Relaxed structures: Zn2Ta4SO11

A second S atom was put on O sites at different distances from the first, in S-doped ZnTa2O6. All runs used one cell of 18 atoms, in which the atoms and the lattice relaxed.

Zn2Ta4SO11 (Pm), relaxed in HSE06:
{"group": "Pm", "cell": {"a": 4.815, "b": 9.521, "c": 4.815, "beta": 90.16}, "sites": [["O", "1a", 0.199, 0, 0.8218], ["O", "1a", 0.8258, 0, 0.1866], ["O", "1b", 0.667, 0.5, 0.6707], ["O", "2c", 0.2185, 0.2975, 0.7823], ["O", "2c", 0.3089, 0.172, 0.2969], ["O", "2c", 0.7228, 0.1721, 0.7032], ["O", "2c", 0.7966, 0.304, 0.2064], ["S", "1b", 0.2949, 0.5, 0.2277], ["Ta", "2c", 0.0175, 0.1627, 0.0117], ["Ta", "2c", 0.5078, 0.3156, 0.5216], ["Zn", "1a", 0.5119, 0, 0.5057], ["Zn", "1b", 0.8415, 0.5, 0.048]]}

Zn2Ta4SO11 (Pm), relaxed in PBEsol:
{"group": "Pm", "cell": {"a": 4.804, "b": 9.488, "c": 4.807, "beta": 90.19}, "sites": [["O", "1a", 0.326, 0, 0.3304], ["O", "1b", 0.1811, 0.5, 0.7983], ["O", "1b", 0.8114, 0.5, 0.1776], ["O", "2c", 0.2168, 0.2005, 0.7833], ["O", "2c", 0.2973, 0.3295, 0.2778], ["O", "2c", 0.7032, 0.3286, 0.691], ["O", "2c", 0.7927, 0.1949, 0.2025], ["S", "1a", 0.7752, 0, 0.705], ["Ta", "2c", 0.4783, 0.1835, 0.4916], ["Ta", "2c", 0.9894, 0.3376, 0.9831], ["Zn", "1a", 0.9502, 0, 0.1564], ["Zn", "1b", 0.4962, 0.5, 0.4891]]}

Zn2Ta4SO11 (Pm), relaxed in r2SCAN:
{"group": "Pm", "cell": {"a": 4.807, "b": 9.524, "c": 4.81, "beta": 90.09}, "sites": [["O", "1a", 0.3267, 0, 0.3297], ["O", "1b", 0.1807, 0.5, 0.7996], ["O", "1b", 0.8115, 0.5, 0.1769], ["O", "2c", 0.2173, 0.2013, 0.7835], ["O", "2c", 0.2972, 0.3293, 0.2785], ["O", "2c", 0.7029, 0.3288, 0.6911], ["O", "2c", 0.7945, 0.1949, 0.2035], ["S", "1a", 0.7708, 0, 0.7064], ["Ta", "2c", 0.478, 0.1839, 0.4913], ["Ta", "2c", 0.9884, 0.3376, 0.9829], ["Zn", "1a", 0.9538, 0, 0.1525], ["Zn", "1b", 0.495, 0.5, 0.4888]]}

Zn2Ta4SO11 (Pm), relaxed in r2SCAN+SOC:
{"group": "Pm", "cell": {"a": 4.805, "b": 9.521, "c": 4.809, "beta": 90.08}, "sites": [["O", "1a", 0.3268, 0, 0.3297], ["O", "1b", 0.1807, 0.5, 0.7997], ["O", "1b", 0.8115, 0.5, 0.1769], ["O", "2c", 0.2173, 0.2012, 0.7836], ["O", "2c", 0.2971, 0.3292, 0.2786], ["O", "2c", 0.703, 0.3288, 0.6911], ["O", "2c", 0.7944, 0.1949, 0.2035], ["S", "1a", 0.7707, 0, 0.7062], ["Ta", "2c", 0.478, 0.184, 0.4913], ["Ta", "2c", 0.9884, 0.3375, 0.9828], ["Zn", "1a", 0.9539, 0, 0.1522], ["Zn", "1b", 0.495, 0.5, 0.4888]]}

ZnTa2SO5 (Amm2), close pair, relaxed in HSE06:
{"group": "Amm2", "cell": {"a": 9.888, "b": 6.922, "c": 6.85}, "sites": [["O", "2a", 0, 0, 0.1887], ["O", "2a", 0, 0, 0.8205], ["O", "4c", 0.2847, 0, 0.2197], ["O", "4c", 0.2891, 0, 0.7952], ["O", "8f", 0.1652, 0.2074, 0.5083], ["S", "4e", 0.5, 0.2138, 0.5319], ["Ta", "4c", 0.1582, 0, 0.0026], ["Ta", "4c", 0.2953, 0, 0.4939], ["Zn", "2a", 0, 0, 0.5024], ["Zn", "2b", 0.5, 0, 0.8638]]}

ZnTa2SO5 (Amm2), close pair, relaxed in PBEsol:
{"group": "Amm2", "cell": {"a": 9.832, "b": 6.914, "c": 6.83}, "sites": [["O", "2a", 0, 0, 0.192], ["O", "2a", 0, 0, 0.8176], ["O", "4c", 0.2877, 0, 0.218], ["O", "4c", 0.291, 0, 0.7955], ["O", "8f", 0.1645, 0.2078, 0.5083], ["S", "4e", 0.5, 0.2157, 0.5312], ["Ta", "4c", 0.1583, 0, 0.0034], ["Ta", "4c", 0.2962, 0, 0.4945], ["Zn", "2a", 0, 0, 0.504], ["Zn", "2b", 0.5, 0, 0.8629]]}

ZnTa2SO5 (Amm2), close pair, relaxed in r2SCAN:
{"group": "Amm2", "cell": {"a": 9.873, "b": 6.918, "c": 6.845}, "sites": [["O", "2a", 0, 0, 0.1907], ["O", "2a", 0, 0, 0.8185], ["O", "4c", 0.2861, 0, 0.2189], ["O", "4c", 0.2907, 0, 0.7958], ["O", "8f", 0.1643, 0.2072, 0.5083], ["S", "4e", 0.5, 0.2157, 0.5313], ["Ta", "4c", 0.1581, 0, 0.0028], ["Ta", "4c", 0.2959, 0, 0.4941], ["Zn", "2a", 0, 0, 0.5029], ["Zn", "2b", 0.5, 0, 0.8641]]}

ZnTa2SO5 (Amm2), close pair, relaxed in r2SCAN+SOC:
{"group": "Amm2", "cell": {"a": 9.87, "b": 6.916, "c": 6.843}, "sites": [["O", "2a", 0, 0, 0.1906], ["O", "2a", 0, 0, 0.8185], ["O", "4c", 0.2861, 0, 0.2189], ["O", "4c", 0.2906, 0, 0.7958], ["O", "8f", 0.1643, 0.2072, 0.5083], ["S", "4e", 0.5, 0.2156, 0.5313], ["Ta", "4c", 0.1581, 0, 0.0028], ["Ta", "4c", 0.2959, 0, 0.4941], ["Zn", "2a", 0, 0, 0.503], ["Zn", "2b", 0.5, 0, 0.864]]}

ZnTa2SO5 (P1), middle pair, relaxed in HSE06:
18
Lattice="5.202 0.4296 -0.0866 0.4366 5.1353 -0.0972 -0.1813 -0.1991 9.3936" pbc="T T T"
O 3.655 3.669 -0.119
S 1.631 1.588 -0.009
O 4.252 1.223 1.672
Ta 2.836 2.763 1.744
O 1.706 4.294 1.895
O 4.297 3.761 2.689
Ta 5.425 5.18 2.933
O 1.968 1.92 3.094
O 4.237 1.096 4.514
O 1.34 4.351 4.631
Zn 2.455 2.68 4.786
S 4.238 3.437 6.052
Ta 0.101 0.396 6.209
O 1.603 1.543 6.332
O 1.51 4.141 7.282
O 4.063 1.057 7.607
Ta 2.647 2.754 7.698
Zn 3.544 0.202 9.287

ZnTa2SO5 (P1), middle pair, relaxed in PBEsol:
18
Lattice="5.0198 0.1017 -0.0904 0.1026 5.0717 -0.0531 -0.1772 -0.1043 9.3847" pbc="T T T"
Zn 3.576 0.275 -0.012
S 1.451 1.327 0.006
O 3.384 3.426 -0.044
O 4.067 1.108 1.719
Ta 2.657 2.609 1.774
O 1.435 4.073 1.88
O 3.976 3.644 2.717
Ta 0.21 5.004 3.036
O 1.593 1.613 3.072
O 4.086 0.806 4.52
O 1.094 4.297 4.638
Zn 2.035 2.582 4.725
S 3.875 3.189 5.963
Ta -0.064 0.253 6.241
O 1.404 1.487 6.348
O 1.187 4.023 7.365
O 3.825 0.848 7.604
Ta 2.341 2.649 7.716

ZnTa2SO5 (P1), middle pair, relaxed in r2SCAN:
18
Lattice="5.0464 0.1584 -0.0921 0.1598 5.0958 -0.061 -0.1814 -0.121 9.4237" pbc="T T T"
O 3.435 3.485 -0.071
Zn 3.652 0.295 -0.04
S 1.497 1.374 0.005
O 4.104 1.129 1.715
Ta 2.648 2.612 1.782
O 1.485 4.119 1.887
O 4.017 3.662 2.736
Ta 0.172 4.933 3.044
O 1.656 1.664 3.086
O 4.127 0.883 4.538
O 1.131 4.307 4.648
Zn 2.088 2.585 4.755
S 3.898 3.294 5.999
Ta -0.029 0.269 6.258
O 1.427 1.508 6.371
O 1.233 4.058 7.396
O 3.873 0.906 7.624
Ta 2.399 2.691 7.745

ZnTa2SO5 (P1), middle pair, relaxed in r2SCAN+SOC:
18
Lattice="5.1235 0.3395 -0.0834 0.3443 5.1002 -0.0785 -0.1722 -0.1607 9.4103" pbc="T T T"
O 3.581 3.593 -0.096
S 1.563 1.506 -0.005
O 4.183 1.187 1.689
Ta 2.73 2.684 1.762
O 1.62 4.234 1.882
O 4.166 3.693 2.737
Ta 5.31 5.113 2.957
O 1.834 1.828 3.11
O 4.159 1.037 4.529
O 1.28 4.324 4.643
Zn 2.368 2.633 4.78
S 4.127 3.417 6.049
Ta 0.068 0.365 6.223
O 1.561 1.534 6.344
O 1.42 4.116 7.336
O 3.994 1.025 7.633
Ta 2.575 2.736 7.726
Zn 3.517 0.205 9.333

ZnTa2SO5 (Pm), far pair, relaxed in HSE06:
{"group": "Pm", "cell": {"a": 4.892, "b": 9.819, "c": 4.915, "beta": 90.28}, "sites": [["O", "1a", 0.843, 0, 0.1631], ["O", "1b", 0.6539, 0.5, 0.6858], ["O", "2c", 0.2242, 0.3037, 0.8019], ["O", "2c", 0.3056, 0.1887, 0.3018], ["O", "2c", 0.7401, 0.2009, 0.7218], ["O", "2c", 0.7999, 0.3094, 0.2267], ["S", "1a", 0.2833, 0, 0.7997], ["S", "1b", 0.294, 0.5, 0.2419], ["Ta", "2c", 0.495, 0.3208, 0.5363], ["Ta", "2c", 0.9993, 0.1795, 0.0146], ["Zn", "1a", 0.4708, 0, 0.3427], ["Zn", "1b", 0.8117, 0.5, 0.0651]]}

ZnTa2SO5 (Pm), far pair, relaxed in PBEsol:
{"group": "Pm", "cell": {"a": 4.872, "b": 9.799, "c": 4.895, "beta": 90.25}, "sites": [["O", "1a", 0.8383, 0, 0.1661], ["O", "1b", 0.6571, 0.5, 0.6883], ["O", "2c", 0.2224, 0.3047, 0.8028], ["O", "2c", 0.3043, 0.1881, 0.3024], ["O", "2c", 0.7382, 0.1983, 0.7187], ["O", "2c", 0.8003, 0.3108, 0.2265], ["S", "1a", 0.2862, 0, 0.7998], ["S", "1b", 0.2932, 0.5, 0.2378], ["Ta", "2c", 0.496, 0.3219, 0.5348], ["Ta", "2c", 0.9985, 0.1783, 0.0143], ["Zn", "1a", 0.4699, 0, 0.3494], ["Zn", "1b", 0.8201, 0.5, 0.0643]]}

ZnTa2SO5 (Pm), far pair, relaxed in r2SCAN:
{"group": "Pm", "cell": {"a": 4.88, "b": 9.834, "c": 4.901, "beta": 90.3}, "sites": [["O", "1a", 0.839, 0, 0.1671], ["O", "1b", 0.6577, 0.5, 0.6878], ["O", "2c", 0.222, 0.3046, 0.8022], ["O", "2c", 0.3053, 0.1878, 0.3019], ["O", "2c", 0.7382, 0.1988, 0.7188], ["O", "2c", 0.7988, 0.3107, 0.2243], ["S", "1a", 0.2816, 0, 0.7982], ["S", "1b", 0.292, 0.5, 0.2418], ["Ta", "2c", 0.4952, 0.3214, 0.5356], ["Ta", "2c", 0.9982, 0.1787, 0.0153], ["Zn", "1a", 0.4728, 0, 0.3525], ["Zn", "1b", 0.8259, 0.5, 0.0612]]}

ZnTa2SO5 (Pm), far pair, relaxed in r2SCAN+SOC:
{"group": "Pm", "cell": {"a": 4.88, "b": 9.831, "c": 4.899, "beta": 90.3}, "sites": [["O", "1a", 0.8393, 0, 0.1673], ["O", "1b", 0.6577, 0.5, 0.6878], ["O", "2c", 0.2219, 0.3046, 0.8021], ["O", "2c", 0.3055, 0.1878, 0.3018], ["O", "2c", 0.738, 0.1988, 0.7191], ["O", "2c", 0.7989, 0.3107, 0.2245], ["S", "1a", 0.2811, 0, 0.7981], ["S", "1b", 0.2921, 0.5, 0.2419], ["Ta", "2c", 0.4952, 0.3214, 0.5356], ["Ta", "2c", 0.9982, 0.1787, 0.0152], ["Zn", "1a", 0.473, 0, 0.3516], ["Zn", "1b", 0.8259, 0.5, 0.0613]]}
